Relaxed structures from a DFT study of the reaction Ge2H6(g) → GeH3* + GeH3* (dissociative adsorption) at the two atoms of one dimer (bare Si and bare Si) on otherwise H-covered Si0.5Ge0.5(001)-2×1, strained to the lattice of Si (−2.0%)

They can include metastable forms and reference structures, such as a clean host or a free molecule. Learned potentials proposed many of the starting structures, and made any amorphous part.

A slab (Ge55H46Si57), relaxed in r2SCAN+rVV10 with the first 64 atoms held:
158
Lattice="15.3748 0 0 0 15.3748 0 0 0 22.5" pbc="T T F"
H 1.922 0.803 6.033
H 5.766 0.766 6
H 9.609 0.803 6.033
H 13.453 0.766 6
H 1.922 3.04 6.033
H 9.609 3.04 6.033
H 5.766 3.078 6
H 13.453 3.078 6
H 1.922 4.647 6.033
H 5.766 4.647 6.033
H 9.609 4.61 6
H 13.453 4.61 6
H 1.922 6.884 6.033
H 5.766 6.884 6.033
H 9.609 6.921 6
H 13.453 6.921 6
H 1.922 8.453 6
H 5.766 8.453 6
H 9.609 8.453 6
H 13.453 8.491 6.033
H 13.453 10.728 6.033
H 1.922 10.765 6
H 5.766 10.765 6
H 9.609 10.765 6
H 1.922 12.335 6.033
H 5.766 12.335 6.033
H 9.609 12.297 6
H 13.453 12.335 6.033
H 1.922 14.571 6.033
H 5.766 14.571 6.033
H 9.609 14.609 6
H 13.453 14.571 6.033
Si 1.922 1.922 7.018
Ge 5.766 1.922 7.018
Si 9.609 1.922 7.018
Ge 13.453 1.922 7.018
Si 1.922 5.766 7.018
Si 5.766 5.766 7.018
Ge 9.609 5.766 7.018
Ge 13.453 5.766 7.018
Ge 1.922 9.609 7.018
Ge 5.766 9.609 7.018
Ge 9.609 9.609 7.018
Si 13.453 9.609 7.018
Si 1.922 13.453 7.018
Si 5.766 13.453 7.018
Ge 9.609 13.453 7.018
Si 13.453 13.453 7.018
Si 0 1.922 8.424
Ge 3.844 1.922 8.424
Si 7.687 1.922 8.424
Ge 11.531 1.922 8.424
Ge 0 5.766 8.424
Si 3.844 5.766 8.424
Ge 7.687 5.766 8.424
Ge 11.531 5.766 8.424
Ge 0 9.609 8.424
Si 3.844 9.609 8.424
Si 7.687 9.609 8.424
Si 11.531 9.609 8.424
Ge 0 13.453 8.424
Ge 3.844 13.453 8.424
Si 7.687 13.453 8.424
Si 11.531 13.453 8.424
Si 7.686 0.002 9.784
Si 15.344 0.028 9.809
Ge 7.648 3.815 9.828
Si 11.577 3.844 9.829
Ge 15.31 3.815 9.844
Si 3.861 3.869 9.788
Ge 3.845 7.689 9.817
Ge 7.693 7.714 9.847
Ge 11.554 7.717 9.849
Si 15.367 7.688 9.82
Ge 3.851 11.499 9.837
Si 7.687 11.531 9.776
Si 11.544 11.533 9.774
Si 15.356 11.527 9.823
Ge 3.846 0 9.87
Ge 11.563 15.344 9.859
Si 1.893 7.713 11.143
Si 1.888 11.507 11.143
Si 9.613 11.547 11.086
Si 1.871 0.019 11.153
Ge 1.945 3.822 11.154
Ge 9.629 3.814 11.158
Si 9.622 7.731 11.201
Si 9.577 15.364 11.15
Si 13.495 0 11.286
Ge 5.717 3.84 11.305
Si 13.416 3.822 11.307
Ge 5.766 7.699 11.325
Ge 13.502 7.703 11.314
Ge 5.811 11.524 11.289
Ge 13.442 11.533 11.273
Ge 5.812 15.369 11.303
Si 1.927 1.897 12.512
Si 9.601 1.881 12.5
Ge 1.913 5.796 12.516
Ge 9.652 5.786 12.545
Si 1.907 9.61 12.481
Si 9.636 9.669 12.469
Ge 1.902 13.447 12.486
Si 9.591 13.438 12.45
Si 13.447 1.906 12.678
Si 13.477 9.622 12.742
Si 13.491 13.475 12.691
Ge 5.728 1.918 12.797
Ge 13.474 5.738 12.776
Ge 5.761 5.768 12.795
Ge 5.769 9.617 12.811
Ge 5.787 13.439 12.797
Ge 11.455 13.458 13.941
Ge 0.066 1.949 14
Si 3.684 1.901 14.044
Ge 11.452 1.93 13.994
Ge 11.45 9.542 14.028
Si 0.103 9.608 13.981
Si 3.683 9.604 14.014
Si 7.85 9.668 14.021
Si 0.068 13.419 14.008
Si 3.718 13.441 14.029
Si 7.852 13.419 14.023
Ge 7.811 1.886 14.07
Si 0.115 5.778 14.062
Ge 3.728 5.8 14.123
Ge 7.781 5.749 14.166
Ge 11.461 5.832 14.159
Si 8.816 7.734 14.878
Si 0.642 11.511 15.235
Ge 3.085 3.806 15.343
Si 10.925 3.831 15.315
Si 0.653 3.865 15.291
Si 0.673 7.719 15.257
Si 3.075 7.753 15.308
Ge 3.083 11.525 15.283
Si 8.455 11.541 15.284
Ge 10.887 11.529 15.287
Ge 0.638 15.341 15.293
Ge 3.125 15.349 15.312
Si 8.413 15.306 15.288
Ge 10.843 15.359 15.301
Ge 8.501 3.793 15.408
Si 11.017 7.736 15.579
H 0.098 7.76 16.634
H 0.075 11.494 16.615
H 11.496 3.731 16.69
H 0.073 3.831 16.665
H 3.603 7.818 16.702
H 3.64 11.505 16.713
H 7.87 11.533 16.655
H 11.465 11.593 16.708
H 7.848 15.281 16.669
H 11.448 15.323 16.711
H 0.056 15.357 16.714
H 3.686 15.352 16.74
H 3.647 3.762 16.771
H 7.921 3.781 16.829

A slab (Ge55H46Si57), relaxed in r2SCAN+rVV10 with the first 64 atoms held:
158
Lattice="15.3748 0 0 0 15.3748 0 0 0 22.5" pbc="T T F"
H 1.922 0.803 6.033
H 5.766 0.766 6
H 9.609 0.803 6.033
H 13.453 0.766 6
H 1.922 3.04 6.033
H 9.609 3.04 6.033
H 5.766 3.078 6
H 13.453 3.078 6
H 1.922 4.647 6.033
H 5.766 4.647 6.033
H 9.609 4.61 6
H 13.453 4.61 6
H 1.922 6.884 6.033
H 5.766 6.884 6.033
H 9.609 6.921 6
H 13.453 6.921 6
H 1.922 8.453 6
H 5.766 8.453 6
H 9.609 8.453 6
H 13.453 8.491 6.033
H 13.453 10.728 6.033
H 1.922 10.765 6
H 5.766 10.765 6
H 9.609 10.765 6
H 1.922 12.335 6.033
H 5.766 12.335 6.033
H 9.609 12.297 6
H 13.453 12.335 6.033
H 1.922 14.571 6.033
H 5.766 14.571 6.033
H 9.609 14.609 6
H 13.453 14.571 6.033
Si 1.922 1.922 7.018
Ge 5.766 1.922 7.018
Si 9.609 1.922 7.018
Ge 13.453 1.922 7.018
Si 1.922 5.766 7.018
Si 5.766 5.766 7.018
Ge 9.609 5.766 7.018
Ge 13.453 5.766 7.018
Ge 1.922 9.609 7.018
Ge 5.766 9.609 7.018
Ge 9.609 9.609 7.018
Si 13.453 9.609 7.018
Si 1.922 13.453 7.018
Si 5.766 13.453 7.018
Ge 9.609 13.453 7.018
Si 13.453 13.453 7.018
Si 0 1.922 8.424
Ge 3.844 1.922 8.424
Si 7.687 1.922 8.424
Ge 11.531 1.922 8.424
Ge 0 5.766 8.424
Si 3.844 5.766 8.424
Ge 7.687 5.766 8.424
Ge 11.531 5.766 8.424
Ge 0 9.609 8.424
Si 3.844 9.609 8.424
Si 7.687 9.609 8.424
Si 11.531 9.609 8.424
Ge 0 13.453 8.424
Ge 3.844 13.453 8.424
Si 7.687 13.453 8.424
Si 11.531 13.453 8.424
Si 7.682 0.001 9.783
Si 15.339 0.028 9.813
Ge 7.661 3.819 9.837
Si 11.589 3.84 9.821
Ge 15.323 3.814 9.842
Si 3.873 3.87 9.791
Ge 3.849 7.69 9.817
Ge 7.679 7.714 9.85
Ge 11.539 7.717 9.847
Si 15.371 7.688 9.819
Ge 3.859 11.497 9.84
Si 7.685 11.531 9.775
Si 11.541 11.533 9.774
Si 15.363 11.529 9.819
Ge 3.84 0 9.867
Ge 11.558 15.344 9.86
Si 1.895 7.713 11.142
Si 1.892 11.507 11.142
Si 9.609 11.549 11.085
Si 1.867 0.02 11.153
Ge 1.956 3.823 11.155
Ge 9.658 3.813 11.159
Si 9.611 7.732 11.201
Si 9.571 15.364 11.151
Si 13.486 0 11.292
Si 13.425 3.81 11.296
Ge 5.726 3.853 11.316
Ge 5.755 7.699 11.342
Ge 13.491 7.707 11.297
Ge 5.816 11.511 11.3
Ge 13.447 11.544 11.261
Ge 5.803 15.369 11.297
Si 1.925 1.897 12.512
Si 9.595 1.881 12.502
Ge 1.914 5.797 12.516
Ge 9.596 5.787 12.547
Si 1.908 9.61 12.481
Si 9.572 9.671 12.467
Ge 1.899 13.447 12.486
Si 9.581 13.438 12.451
Si 13.441 1.906 12.687
Ge 13.494 5.737 12.745
Si 13.495 9.627 12.715
Si 13.485 13.472 12.699
Ge 5.723 1.917 12.789
Ge 5.778 5.772 12.822
Ge 5.792 9.613 12.841
Ge 5.779 13.441 12.788
Ge 11.442 13.45 13.948
Ge 0.065 1.948 14
Si 3.683 1.902 14.043
Ge 11.44 1.918 14.002
Si 0.104 9.61 13.981
Si 3.686 9.601 14.012
Ge 11.461 9.635 13.973
Si 0.066 13.419 14.009
Si 3.715 13.441 14.028
Si 7.838 13.423 14.018
Ge 7.798 1.895 14.065
Ge 11.495 5.725 14.145
Si 0.115 5.776 14.062
Ge 3.727 5.804 14.124
Si 7.866 9.57 14.076
Ge 7.808 5.855 14.181
Si 10.465 7.699 14.869
Si 0.642 11.514 15.235
Ge 3.084 3.809 15.342
Si 10.839 3.79 15.336
Si 0.651 3.862 15.291
Si 0.664 7.72 15.255
Si 3.066 7.755 15.309
Ge 3.083 11.522 15.281
Si 8.376 11.52 15.267
Ge 10.806 11.545 15.304
Ge 0.638 15.341 15.294
Ge 3.125 15.349 15.31
Si 8.394 15.311 15.284
Ge 10.824 15.35 15.307
Ge 8.413 3.835 15.392
Si 8.271 7.779 15.579
H 0.08 7.76 16.628
H 0.071 11.49 16.614
H 11.448 3.737 16.695
H 0.066 3.833 16.663
H 3.587 7.82 16.705
H 3.637 11.505 16.712
H 11.436 11.545 16.704
H 7.831 11.556 16.655
H 7.83 15.286 16.665
H 11.43 15.318 16.717
H 0.054 15.357 16.714
H 3.684 15.351 16.74
H 3.64 3.76 16.772
H 7.885 3.762 16.832

A slab (Ge55H46Si57), relaxed in r2SCAN+rVV10 with the first 64 atoms held:
158
Lattice="15.3748 0 0 0 15.3748 0 0 0 27.5" pbc="T T F"
H 1.922 0.803 6.033
H 5.766 0.766 6
H 9.609 0.803 6.033
H 13.453 0.766 6
H 1.922 3.04 6.033
H 9.609 3.04 6.033
H 5.766 3.078 6
H 13.453 3.078 6
H 1.922 4.647 6.033
H 5.766 4.647 6.033
H 9.609 4.61 6
H 13.453 4.61 6
H 1.922 6.884 6.033
H 5.766 6.884 6.033
H 9.609 6.921 6
H 13.453 6.921 6
H 1.922 8.453 6
H 5.766 8.453 6
H 9.609 8.453 6
H 13.453 8.491 6.033
H 13.453 10.728 6.033
H 1.922 10.765 6
H 5.766 10.765 6
H 9.609 10.765 6
H 1.922 12.335 6.033
H 5.766 12.335 6.033
H 9.609 12.297 6
H 13.453 12.335 6.033
H 1.922 14.571 6.033
H 5.766 14.571 6.033
H 9.609 14.609 6
H 13.453 14.571 6.033
Si 1.922 1.922 7.018
Ge 5.766 1.922 7.018
Si 9.609 1.922 7.018
Ge 13.453 1.922 7.018
Si 1.922 5.766 7.018
Si 5.766 5.766 7.018
Ge 9.609 5.766 7.018
Ge 13.453 5.766 7.018
Ge 1.922 9.609 7.018
Ge 5.766 9.609 7.018
Ge 9.609 9.609 7.018
Si 13.453 9.609 7.018
Si 1.922 13.453 7.018
Si 5.766 13.453 7.018
Ge 9.609 13.453 7.018
Si 13.453 13.453 7.018
Si 0 1.922 8.424
Ge 3.844 1.922 8.424
Si 7.687 1.922 8.424
Ge 11.531 1.922 8.424
Ge 0 5.766 8.424
Si 3.844 5.766 8.424
Ge 7.687 5.766 8.424
Ge 11.531 5.766 8.424
Ge 0 9.609 8.424
Si 3.844 9.609 8.424
Si 7.687 9.609 8.424
Si 11.531 9.609 8.424
Ge 0 13.453 8.424
Ge 3.844 13.453 8.424
Si 7.687 13.453 8.424
Si 11.531 13.453 8.424
Si 7.682 0.001 9.783
Si 15.339 0.028 9.813
Ge 7.659 3.819 9.836
Si 11.59 3.84 9.821
Ge 15.323 3.814 9.842
Si 3.873 3.871 9.791
Ge 3.847 7.69 9.818
Ge 7.677 7.714 9.849
Ge 11.541 7.718 9.846
Si 15.37 7.688 9.819
Ge 3.859 11.497 9.841
Si 7.685 11.53 9.776
Si 11.542 11.533 9.773
Si 15.363 11.529 9.819
Ge 3.84 0 9.867
Ge 11.558 15.344 9.86
Si 1.894 7.713 11.143
Si 1.892 11.507 11.143
Si 9.611 11.548 11.086
Si 1.867 0.02 11.154
Ge 1.955 3.823 11.156
Ge 9.657 3.809 11.157
Si 9.61 7.731 11.197
Si 9.572 15.363 11.15
Si 13.487 0 11.292
Si 13.425 3.81 11.297
Ge 5.726 3.854 11.317
Ge 5.754 7.699 11.342
Ge 13.492 7.707 11.298
Ge 5.816 11.511 11.301
Ge 13.447 11.543 11.261
Ge 5.803 15.369 11.297
Si 1.925 1.897 12.513
Si 9.595 1.879 12.502
Ge 1.912 5.797 12.517
Ge 9.591 5.784 12.54
Si 1.907 9.61 12.482
Si 9.571 9.669 12.467
Ge 1.899 13.447 12.487
Si 9.581 13.438 12.451
Si 13.441 1.906 12.687
Ge 13.493 5.738 12.747
Si 13.494 9.627 12.717
Si 13.485 13.473 12.699
Ge 5.722 1.917 12.789
Ge 5.775 5.773 12.825
Ge 5.789 9.612 12.842
Ge 5.778 13.442 12.789
Ge 11.442 13.451 13.947
Ge 0.064 1.948 14.001
Si 3.682 1.902 14.044
Ge 11.44 1.918 14.002
Si 0.103 9.611 13.982
Si 3.683 9.601 14.014
Ge 11.459 9.633 13.974
Si 0.066 13.42 14.01
Si 3.715 13.441 14.029
Si 7.837 13.424 14.017
Ge 7.797 1.896 14.065
Ge 11.487 5.726 14.138
Si 0.114 5.776 14.064
Ge 3.725 5.804 14.126
Si 7.864 9.569 14.075
Ge 7.809 5.857 14.179
Si 10.461 7.699 14.87
Si 0.641 11.514 15.237
Ge 3.082 3.808 15.344
Si 10.839 3.792 15.333
Si 0.649 3.862 15.292
Si 0.662 7.72 15.256
Si 3.063 7.755 15.311
Ge 3.082 11.522 15.283
Si 8.376 11.52 15.263
Ge 10.805 11.546 15.302
Ge 0.637 15.341 15.295
Ge 3.124 15.35 15.312
Si 8.394 15.311 15.283
Ge 10.824 15.351 15.306
Ge 8.414 3.836 15.39
Si 8.266 7.779 15.582
H 0.077 7.76 16.629
H 0.069 11.491 16.615
H 11.45 3.742 16.692
H 0.064 3.831 16.664
H 3.584 7.82 16.708
H 3.636 11.505 16.714
H 11.434 11.546 16.702
H 7.83 11.551 16.651
H 7.83 15.285 16.664
H 11.431 15.317 16.717
H 0.052 15.357 16.715
H 3.683 15.352 16.741
H 3.639 3.76 16.773
H 7.883 3.769 16.829

A slab (Ge57H52Si57), relaxed in r2SCAN+rVV10 with the first 64 atoms held:
166
Lattice="15.3748 0 0 0 15.3748 0 0 0 27.5" pbc="T T F"
H 1.922 0.803 6.033
H 5.766 0.766 6
H 9.609 0.803 6.033
H 13.453 0.766 6
H 1.922 3.04 6.033
H 9.609 3.04 6.033
H 5.766 3.078 6
H 13.453 3.078 6
H 1.922 4.647 6.033
H 5.766 4.647 6.033
H 9.609 4.61 6
H 13.453 4.61 6
H 1.922 6.884 6.033
H 5.766 6.884 6.033
H 9.609 6.921 6
H 13.453 6.921 6
H 1.922 8.453 6
H 5.766 8.453 6
H 9.609 8.453 6
H 13.453 8.491 6.033
H 13.453 10.728 6.033
H 1.922 10.765 6
H 5.766 10.765 6
H 9.609 10.765 6
H 1.922 12.335 6.033
H 5.766 12.335 6.033
H 9.609 12.297 6
H 13.453 12.335 6.033
H 1.922 14.571 6.033
H 5.766 14.571 6.033
H 9.609 14.609 6
H 13.453 14.571 6.033
Si 1.922 1.922 7.018
Ge 5.766 1.922 7.018
Si 9.609 1.922 7.018
Ge 13.453 1.922 7.018
Si 1.922 5.766 7.018
Si 5.766 5.766 7.018
Ge 9.609 5.766 7.018
Ge 13.453 5.766 7.018
Ge 1.922 9.609 7.018
Ge 5.766 9.609 7.018
Ge 9.609 9.609 7.018
Si 13.453 9.609 7.018
Si 1.922 13.453 7.018
Si 5.766 13.453 7.018
Ge 9.609 13.453 7.018
Si 13.453 13.453 7.018
Si 0 1.922 8.424
Ge 3.844 1.922 8.424
Si 7.687 1.922 8.424
Ge 11.531 1.922 8.424
Ge 0 5.766 8.424
Si 3.844 5.766 8.424
Ge 7.687 5.766 8.424
Ge 11.531 5.766 8.424
Ge 0 9.609 8.424
Si 3.844 9.609 8.424
Si 7.687 9.609 8.424
Si 11.531 9.609 8.424
Ge 0 13.453 8.424
Ge 3.844 13.453 8.424
Si 7.687 13.453 8.424
Si 11.531 13.453 8.424
Si 7.684 0.001 9.782
Si 15.339 0.028 9.812
Ge 7.662 3.819 9.835
Si 11.586 3.842 9.826
Ge 15.319 3.815 9.844
Si 3.873 3.871 9.791
Ge 3.846 7.69 9.817
Ge 7.679 7.713 9.845
Ge 11.544 7.718 9.844
Si 15.371 7.687 9.819
Ge 3.858 11.497 9.84
Si 7.685 11.532 9.775
Si 11.54 11.532 9.777
Si 15.361 11.528 9.82
Ge 3.842 -0.001 9.866
Ge 11.559 15.344 9.86
Si 1.893 7.71 11.145
Si 1.891 11.505 11.143
Si 9.607 11.546 11.09
Si 1.869 0.016 11.151
Ge 1.954 3.821 11.154
Ge 9.653 3.816 11.167
Si 9.612 7.728 11.188
Si 9.573 15.365 11.151
Si 13.488 0.001 11.293
Si 13.422 3.816 11.305
Ge 5.728 3.853 11.312
Ge 5.755 7.7 11.334
Ge 13.495 7.703 11.301
Ge 5.816 11.512 11.297
Ge 13.445 11.54 11.265
Ge 5.806 15.367 11.294
Si 1.93 1.893 12.509
Si 9.595 1.88 12.504
Ge 1.914 5.794 12.521
Ge 9.594 5.794 12.542
Si 1.907 9.609 12.482
Si 9.559 9.661 12.458
Ge 1.9 13.445 12.487
Si 9.58 13.44 12.452
Si 13.441 1.908 12.688
Si 13.488 9.622 12.722
Si 13.485 13.473 12.699
Ge 5.73 1.915 12.782
Ge 13.488 5.742 12.765
Ge 5.792 5.774 12.812
Ge 5.796 9.613 12.832
Ge 5.781 13.441 12.786
Ge 11.434 9.624 13.948
Ge 11.443 13.458 13.949
Ge 0.07 1.942 13.996
Si 3.692 1.896 14.035
Ge 11.441 1.927 14.004
Si 0.101 9.607 13.985
Si 3.693 9.602 14.004
Si 0.066 13.417 14.011
Si 3.718 13.438 14.027
Si 7.838 13.423 14.019
Ge 7.799 1.9 14.067
Si 0.117 5.768 14.077
Ge 3.743 5.8 14.113
Ge 11.464 5.758 14.135
Si 7.862 9.547 14.074
Ge 7.813 5.891 14.174
Si 10.498 7.731 15.022
Si 0.697 7.718 15.247
Si 0.645 11.511 15.237
Si 0.679 3.847 15.289
Ge 3.107 3.804 15.332
Si 10.833 3.81 15.323
Si 3.094 7.751 15.299
Ge 3.087 11.518 15.28
Si 8.375 11.509 15.25
Ge 10.806 11.539 15.282
Ge 0.643 15.338 15.294
Ge 3.13 15.347 15.309
Si 8.393 15.314 15.283
Ge 10.823 15.358 15.308
Ge 8.406 3.855 15.374
Si 8.211 7.787 15.638
H 0.15 7.768 16.638
H 0.074 11.488 16.617
H 7.837 11.541 16.643
H 11.429 3.742 16.69
H 0.123 3.787 16.672
H 3.605 7.818 16.7
H 11.175 7.901 16.685
H 3.639 11.5 16.712
H 11.432 11.529 16.688
H 7.831 15.287 16.666
H 11.43 15.321 16.719
H 0.059 15.359 16.715
H 3.689 15.351 16.738
H 3.658 3.756 16.765
H 7.881 3.782 16.817
H 13.665 5.455 16.763
H 13.268 9.22 16.752
Ge 12.433 8.274 17.604
Ge 13.406 6.137 18.096
H 11.777 9.016 18.763
H 12.406 5.336 18.917
H 14.706 6.312 18.865

A slab (Ge57H52Si57), relaxed in r2SCAN+rVV10 with the first 64 atoms held:
166
Lattice="15.3748 0 0 0 15.3748 0 0 0 27.5" pbc="T T F"
H 1.922 0.803 6.033
H 5.766 0.766 6
H 9.609 0.803 6.033
H 13.453 0.766 6
H 1.922 3.04 6.033
H 9.609 3.04 6.033
H 5.766 3.078 6
H 13.453 3.078 6
H 1.922 4.647 6.033
H 5.766 4.647 6.033
H 9.609 4.61 6
H 13.453 4.61 6
H 1.922 6.884 6.033
H 5.766 6.884 6.033
H 9.609 6.921 6
H 13.453 6.921 6
H 1.922 8.453 6
H 5.766 8.453 6
H 9.609 8.453 6
H 13.453 8.491 6.033
H 13.453 10.728 6.033
H 1.922 10.765 6
H 5.766 10.765 6
H 9.609 10.765 6
H 1.922 12.335 6.033
H 5.766 12.335 6.033
H 9.609 12.297 6
H 13.453 12.335 6.033
H 1.922 14.571 6.033
H 5.766 14.571 6.033
H 9.609 14.609 6
H 13.453 14.571 6.033
Si 1.922 1.922 7.018
Ge 5.766 1.922 7.018
Si 9.609 1.922 7.018
Ge 13.453 1.922 7.018
Si 1.922 5.766 7.018
Si 5.766 5.766 7.018
Ge 9.609 5.766 7.018
Ge 13.453 5.766 7.018
Ge 1.922 9.609 7.018
Ge 5.766 9.609 7.018
Ge 9.609 9.609 7.018
Si 13.453 9.609 7.018
Si 1.922 13.453 7.018
Si 5.766 13.453 7.018
Ge 9.609 13.453 7.018
Si 13.453 13.453 7.018
Si 0 1.922 8.424
Ge 3.844 1.922 8.424
Si 7.687 1.922 8.424
Ge 11.531 1.922 8.424
Ge 0 5.766 8.424
Si 3.844 5.766 8.424
Ge 7.687 5.766 8.424
Ge 11.531 5.766 8.424
Ge 0 9.609 8.424
Si 3.844 9.609 8.424
Si 7.687 9.609 8.424
Si 11.531 9.609 8.424
Ge 0 13.453 8.424
Ge 3.844 13.453 8.424
Si 7.687 13.453 8.424
Si 11.531 13.453 8.424
Si 7.681 0.002 9.782
Si 15.34 0.028 9.812
Ge 7.654 3.818 9.834
Si 11.583 3.841 9.825
Ge 15.321 3.814 9.842
Si 3.872 3.871 9.792
Ge 3.849 7.69 9.817
Ge 7.678 7.715 9.846
Ge 11.543 7.719 9.843
Si 15.372 7.688 9.818
Ge 3.86 11.497 9.841
Si 7.687 11.529 9.78
Si 11.539 11.531 9.777
Si 15.363 11.529 9.82
Ge 3.841 0 9.867
Ge 11.558 15.344 9.859
Si 1.895 7.713 11.143
Si 1.893 11.507 11.143
Si 9.611 11.538 11.098
Si 9.571 15.362 11.148
Si 1.868 0.02 11.154
Ge 1.953 3.824 11.155
Ge 9.645 3.809 11.16
Si 9.612 7.725 11.189
Si 13.488 0 11.29
Si 13.423 3.813 11.296
Ge 5.725 3.856 11.318
Ge 5.755 7.699 11.34
Ge 13.495 7.707 11.295
Ge 5.816 11.509 11.302
Ge 13.446 11.543 11.261
Ge 5.804 15.371 11.298
Si 9.582 13.438 12.449
Si 1.926 1.898 12.513
Si 9.591 1.877 12.502
Ge 1.915 5.798 12.519
Ge 9.585 5.783 12.53
Si 1.91 9.61 12.482
Si 9.565 9.651 12.475
Ge 1.9 13.447 12.486
Si 13.442 1.907 12.683
Ge 13.492 5.74 12.746
Si 13.496 9.626 12.716
Si 13.486 13.474 12.697
Ge 5.725 1.919 12.79
Ge 5.787 5.775 12.824
Ge 5.797 9.61 12.842
Ge 5.78 13.442 12.786
Ge 11.444 13.459 13.945
Ge 0.063 1.949 14
Si 3.684 1.904 14.043
Ge 11.441 1.924 13.995
Si 0.104 9.611 13.981
Si 3.689 9.6 14.012
Ge 11.453 9.633 13.963
Si 0.066 13.421 14.009
Si 3.717 13.442 14.028
Si 7.839 13.425 14.014
Ge 7.799 1.901 14.072
Ge 11.464 5.742 14.096
Si 0.113 5.777 14.062
Ge 3.732 5.805 14.123
Si 7.865 9.543 14.087
Ge 7.816 5.889 14.179
Si 10.546 7.714 15.02
Si 0.643 11.515 15.234
Si 8.376 11.515 15.249
Ge 3.084 3.81 15.342
Si 10.849 3.808 15.313
Si 0.651 3.863 15.29
Si 0.666 7.72 15.254
Si 3.068 7.754 15.31
Ge 3.084 11.521 15.28
Ge 10.811 11.548 15.29
Ge 0.638 15.342 15.293
Si 8.395 15.312 15.283
Ge 3.125 15.35 15.31
Ge 10.826 15.359 15.305
Ge 8.421 3.856 15.378
Si 8.256 7.778 15.636
H 11.485 7.942 16.518
H 0.08 7.761 16.628
H 0.072 11.492 16.614
H 7.826 11.562 16.636
H 11.468 3.747 16.671
H 0.066 3.833 16.663
H 3.584 7.821 16.709
H 3.636 11.506 16.713
H 11.444 11.551 16.693
H 7.836 15.279 16.667
H 11.434 15.322 16.715
H 0.053 15.357 16.715
H 3.683 15.352 16.741
H 3.638 3.76 16.773
H 7.901 3.786 16.824
H 10.564 6.02 17.783
Ge 11.143 7.409 18.004
H 9.421 10.145 18.033
H 12.558 7.304 18.58
Ge 9.691 9.032 19.026
H 8.407 8.351 19.462
H 10.436 9.58 20.241
